Relaxed surfaces of Li2O (I41/amd)

Miller indices refer to the conventional cell with roughly a = 3.7 Å, c = 9.6 Å. A slab's termination, or an adsorbate's site, needn't be the most stable one. Unless it was free, the lattice is the bulk crystal's, which may come from another functional.

A (001) slab (12 Li and 6 O atoms), relaxed in r2SCAN:
18
Lattice="3.5799 0 0 0 3.5799 0 0 0 27.7012" pbc="T T F"
Li 0 1.79 7.118
O 1.79 1.79 7.609
Li 1.79 0 8.165
Li 1.79 1.79 9.536
O 1.79 0 10.105
Li 0 0 10.678
Li 1.79 0 12.028
O 0 0 12.602
Li 0 1.79 13.176
Li 0 0 14.525
O 0 1.79 15.099
Li 1.79 1.79 15.673
Li 0 1.79 17.023
O 1.79 1.79 17.596
Li 1.79 0 18.165
Li 1.79 1.79 19.536
O 1.79 0 20.092
Li 0 0 20.583

A (103) slab (20 Li and 10 O atoms), relaxed in r2SCAN:
30
Lattice="3.5799 0 0 -1.7899 7.3351 0 0 0 26.0219" pbc="T T F"
Li 0 5.547 7.219
Li 1.79 3.416 7.522
O 0 3.829 7.813
O 0 6.798 8.455
Li 0 0.003 8.684
Li 0 5.159 9.335
Li 0 2.889 9.476
Li 1.79 0.734 9.851
O 0 1.193 10.249
O 0 4.182 10.903
Li 1.79 4.57 11.332
Li 0 2.474 11.668
Li 0 0.251 11.891
Li 0 5.501 12.309
O 1.79 5.894 12.716
O 0 1.562 13.306
Li 1.79 1.954 13.713
Li 1.79 7.205 14.131
Li 1.79 4.982 14.354
Li 0 2.885 14.69
O 1.79 3.273 15.118
O 1.79 6.263 15.773
Li 0 6.721 16.171
Li 1.79 4.567 16.546
Li 1.79 2.296 16.687
Li 0 0.117 17.338
O 1.79 0.657 17.567
O 1.79 3.627 18.209
Li 0 4.04 18.5
Li 1.79 1.908 18.803
